Relaxed surfaces of BaLa2S4 (I-42d)

Miller indices refer to the conventional cell with roughly a = 8.9 Å, c = 8.9 Å. A slab's termination, or an adsorbate's site, needn't be the most stable one. Unless it was free, the lattice is the bulk crystal's, which may come from another functional.

A (100) slab (6 Ba, 12 La and 24 S atoms), relaxed in r2SCAN with the first 16 atoms held:
42
Lattice="8.9267 0 0 0 8.984 0 0 0 29.276" pbc="T T F"
S 2.794 0.687 12.392
S 3.901 3.805 12.392
La 3.348 6.738 12.794
S 0.563 6.017 13.231
S 6.132 7.459 13.231
Ba 0 0 13.917
Ba 6.695 4.492 13.917
S 6.132 1.525 14.604
S 0.563 2.967 14.604
La 3.348 2.246 15.04
S 3.901 5.179 15.442
S 2.794 8.297 15.442
La 1.116 5.615 16.163
La 5.579 7.861 16.163
S 7.258 5.179 16.884
S 8.364 8.297 16.884
S 7.061 5.327 7.997
La 7.678 2.734 8.512
S 5.102 1.706 8.823
S 1.514 2.805 8.809
Ba 4.132 4.641 9.058
Ba 2.393 8.923 9.303
S 1.632 6.052 10.257
S 4.88 7.419 10.314
La 7.672 6.575 10.444
S 8.328 0.432 10.693
S 7.296 3.731 11.115
La 5.591 1.063 11.5
La 1.219 3.385 11.562
La 7.807 2.249 16.902
S 5.085 1.617 17.696
S 1.605 2.877 17.697
Ba 4.344 4.541 18.606
Ba 2.346 8.935 18.607
S 1.539 5.908 19.315
La 7.81 6.736 19.292
S 5.154 7.569 19.305
S 8.554 0.553 20.23
S 7.063 3.937 20.232
La 5.824 1.28 20.346
La 0.867 3.211 20.347
S 3.345 2.243 21.026

A (100) slab (6 Ba, 12 La and 24 S atoms), relaxed in r2SCAN with the first 16 atoms held:
42
Lattice="8.9267 0 0 0 8.984 0 0 0 29.276" pbc="T T F"
La 1.116 5.615 12.392
La 5.579 7.861 12.392
S 7.258 5.179 13.113
S 8.364 8.297 13.113
La 7.811 2.246 13.515
S 5.026 1.525 13.951
S 1.669 2.967 13.951
Ba 2.232 0 14.638
Ba 4.463 4.492 14.638
S 1.669 6.017 15.325
S 5.026 7.459 15.325
La 7.811 6.738 15.761
S 8.364 0.687 16.163
S 7.258 3.805 16.163
La 5.579 1.123 16.884
La 1.116 3.369 16.884
S 4.208 5.144 7.531
La 2.133 3.893 8.625
S 2.687 1.147 8.734
La 3.499 7.399 9.02
S 0.787 6.226 9.368
S 6.145 7.438 9.727
Ba 6.641 4.487 9.827
Ba 8.727 0.122 10.013
S 0.496 3.045 10.907
S 6.15 1.625 11.005
S 3.739 4.835 11.202
La 3.366 2.036 11.552
S 2.779 8.174 11.754
S 2.779 0.81 17.522
La 3.366 6.948 17.724
S 3.739 4.149 18.074
S 6.15 7.359 18.271
S 0.496 5.939 18.369
Ba 8.727 8.862 19.263
Ba 6.641 4.497 19.449
S 6.145 1.546 19.549
S 0.787 2.758 19.908
La 3.499 1.585 20.257
S 2.687 7.837 20.542
La 2.133 5.091 20.651
S 4.208 3.84 21.745

A (100) slab (6 Ba, 12 La and 24 S atoms), relaxed in r2SCAN with the first 17 atoms held:
42
Lattice="8.9267 0 0 0 8.984 0 0 0 28.8742" pbc="T T F"
S 2.794 0.687 11.99
S 3.901 3.805 11.99
La 3.348 6.738 12.392
S 0.563 6.017 12.829
S 6.132 7.459 12.829
Ba 0 0 13.515
Ba 6.695 4.492 13.515
S 6.132 1.525 14.202
S 0.563 2.967 14.202
La 3.348 2.246 14.639
S 3.901 5.179 15.04
S 2.794 8.297 15.04
La 1.116 5.615 15.761
La 5.579 7.861 15.761
S 7.258 5.179 16.482
S 8.364 8.297 16.482
La 7.811 2.246 16.884
La 7.811 2.246 8.313
S 5.16 1.683 8.381
S 1.536 2.809 8.381
Ba 4.135 4.531 8.956
Ba 2.56 8.945 8.956
S 1.588 6.115 9.734
S 5.107 7.361 9.734
S 8.379 0.552 10.371
S 7.243 3.94 10.371
La 7.811 6.738 10.532
La 5.523 1.073 11.36
La 1.172 3.419 11.36
S 4.984 1.648 17.192
S 1.711 2.844 17.192
Ba 4.44 4.671 18.126
Ba 2.255 8.805 18.126
S 1.511 5.893 18.542
S 5.184 7.583 18.542
La 7.811 6.738 18.964
S 8.238 0.635 19.551
S 7.384 3.857 19.551
La 5.383 1.536 20.17
La 1.312 2.956 20.17
S 2.846 0.685 20.835
S 3.849 3.807 20.835

A (321) slab (10 Ba, 20 La and 40 S atoms), relaxed in r2SCAN with the first 31 atoms held:
70
Lattice="7.7639 0 0 -2.6981 19.3338 0 0 0 29.2436" pbc="T T F"
Ba 5.132 11.073 12.16
S 1.643 2.885 12.273
S 0.254 12.578 12.264
S 5.327 4.613 12.7
Ba -1.382 19.016 12.76
S 0.327 6.988 12.953
La -1.357 14.874 13.36
S 6.643 1.179 13.946
La 2.508 17.983 13.959
S 4.136 13.232 14.144
La 3.89 2.62 14.26
La 5.157 7.454 14.259
S 3.04 9.75 14.276
S -0.842 9.766 14.322
Ba 0 4.175 14.56
S 2.886 5.68 14.664
S 1.577 15.32 14.673
S 5.261 17.048 15.1
Ba 1.25 12.117 15.16
S 2.959 0.09 15.353
La 1.275 7.976 15.76
S -1.187 13.615 16.346
La 5.14 11.084 16.359
S 6.768 6.334 16.544
La 0.025 0.555 16.659
S 1.79 2.867 16.722
S 5.672 2.851 16.676
La 3.824 15.056 16.66
Ba -0.066 16.61 16.96
S 4.209 8.422 17.073
S 2.82 18.115 17.064
S 0.125 18.72 8.257
S 1.24 14.984 9.092
La 2.438 1.924 9.541
S 4.374 4.005 9.505
La 0.085 12.427 9.468
S 0.614 4.385 9.562
La -1.082 16.598 9.648
Ba 2.595 17.97 9.641
S -0.633 9.725 9.933
S 0.039 0.331 9.956
Ba 6.336 6.634 10.112
S 2.656 11.654 10.334
S 5.569 13.971 10.458
La 6.491 2.628 10.969
La 2.622 5.396 11.489
S 3.881 7.955 11.53
S 4.215 0.796 11.687
La 2.631 14.31 11.654
La 1.34 9.575 11.913
S 0.504 16.693 11.943
S 4.339 16.672 11.908
S 0.254 10.151 17.533
Ba 3.688 5.309 17.603
S 2.93 12.403 17.645
La 3.939 0.996 17.992
La -0.449 4.134 18.672
S -1.019 18.896 18.807
S 1.257 6.718 18.907
La 6.49 8.09 18.868
La 0.005 12.898 19.009
S 1.986 15.234 19.136
S -2.081 15.067 19.302
S 6.385 1.441 19.498
Ba 2.599 9.496 19.514
S 5.45 10.986 19.586
Ba 4.118 17.715 19.913
S 5.549 5.736 20.011
La 3.729 13.238 20.196
S 1.508 11.88 21.111

A (110) slab (8 Ba, 16 La and 32 S atoms), relaxed in r2SCAN with the first 18 atoms held:
56
Lattice="7.7639 0 0 -2.4998 14.6083 0 0 0 28.5053" pbc="T T F"
S -0.776 5.598 12.64
S 1.856 12.902 12.64
S 3.106 5.598 12.689
S -2.026 12.902 12.689
La 2.591 0.457 13.459
La 5.223 7.761 13.459
S 0.32 2.265 13.66
S 2.952 9.569 13.66
Ba 5.198 3.652 14.253
Ba 0.066 10.956 14.253
S 5.525 0.467 14.846
S 0.393 7.771 14.846
La 1.324 5.021 15.047
La 3.956 12.326 15.047
S 4.077 6.279 15.817
S -1.055 13.583 15.817
S 2.761 2.627 15.865
S 5.393 9.931 15.865
Ba 5.053 14.385 7.974
S 3.255 4.087 8.547
S -1.84 11.55 8.469
La -1.165 8.785 9.02
La 3.916 1.542 9.129
S -0.129 6.308 9.421
S 2.593 13.567 9.357
S 6.549 2.362 9.468
S 1.38 9.804 9.542
S 1.567 0.395 10.332
La 5.147 5.108 10.342
S 4.267 7.817 10.446
La 0.091 12.206 10.429
Ba 1.187 3.747 10.86
Ba 3.882 10.954 10.9
S 4.127 2.24 11.811
La 1.382 7.753 11.764
S -0.984 9.603 11.766
La 6.482 0.445 11.914
La 0.029 1.379 16.615
S 6.835 4.144 16.715
La 2.629 8.625 16.707
S 1.753 11.532 16.736
Ba 3.91 0.097 17.648
Ba 6.474 7.408 17.59
S 1.649 5.949 17.993
La 3.958 4.187 18.14
La -1.237 11.352 18.111
S 4.302 13.26 18.263
S 0.667 9.311 18.917
S 5.969 1.985 19.077
S 4.476 9.525 19.061
S 1.898 2.19 19.157
La -0.075 4.238 19.412
La 2.454 11.284 19.481
S 5.424 5.623 19.95
S 0.179 12.967 20.044
Ba 0.283 0.154 20.55

A (211) slab (12 Ba, 24 La and 48 S atoms), relaxed in r2SCAN with the first 36 atoms held:
84
Lattice="12.6649 0 0 0.081 15.5275 0 0 0 26.7913" pbc="T T F"
S 2.582 6.114 11.44
S 2.623 13.878 11.44
S 8.87 2.193 11.454
S 8.911 9.957 11.454
S 4.705 0.899 11.564
S 4.746 8.662 11.564
S 6.504 4.969 11.656
S 6.544 12.733 11.656
S 11.858 7.228 12.23
S 11.899 14.992 12.23
S 11.862 3.346 12.272
S 11.903 11.11 12.272
Ba 1.654 1.241 12.649
La 9.59 5.123 12.648
Ba 1.695 9.005 12.649
La 9.63 12.887 12.648
S 7.937 7.402 13.382
S 7.977 15.166 13.382
S 3.362 3.67 13.53
S 3.403 11.433 13.53
Ba 6.413 2.532 13.565
La 4.851 6.415 13.565
Ba 6.454 10.296 13.565
La 4.891 14.178 13.565
La 10.366 1.237 14.023
La 0.888 5.119 14.022
La 10.407 9.001 14.023
La 0.928 12.883 14.022
S 8.915 3.515 15.104
S 2.578 7.358 15.118
S 8.955 11.279 15.104
S 2.619 15.121 15.118
S 11.078 6.063 15.228
S 11.119 13.827 15.228
S 0.171 2.37 15.319
S 0.212 10.134 15.319
S 10.678 2.978 8.001
S 0.745 15.136 8.15
S 0.471 7.539 8.294
S 5.647 1.905 8.645
S 5.607 9.667 8.621
Ba 7.964 3.918 8.746
S 5.233 5.94 8.658
S 5.348 13.654 8.679
Ba 7.734 11.771 8.825
La 3.263 0.121 9.026
La 3.213 7.848 9.092
Ba 12.519 4.897 9.528
La 11.463 1.121 9.697
S 1.761 2.466 9.793
S 9.576 6.47 9.822
S 1.722 10.29 9.802
Ba 0.079 12.89 9.846
S 9.632 14.006 9.811
La 11.401 8.758 10.029
La 7.026 7.642 10.302
La 7.178 15.524 10.347
La 4.172 3.827 10.375
La 4.168 11.567 10.383
S 5.658 4.806 15.789
S 5.582 0.797 16.344
Ba 8.171 6.579 16.351
S 5.699 8.597 16.39
La 3.152 10.201 16.352
S 5.524 12.347 16.358
Ba 8.15 14.379 16.437
La 3.166 2.656 16.578
La 11.082 3.8 17.076
La 11.26 11.618 17.086
S 1.384 4.889 17.201
S 9.747 1.261 17.334
S 9.93 9.019 17.284
S 1.485 12.583 17.266
Ba 0.058 7.656 17.396
Ba 12.616 15.486 17.377
La 7.559 10.559 17.486
La 3.759 14.354 17.517
La 7.147 3.043 17.611
La 3.911 6.334 17.61
S 2.405 0.899 18.638
S 9.044 4.784 18.65
S 2.659 8.682 18.582
S 9.136 12.461 18.662
S 4.705 3.865 18.757
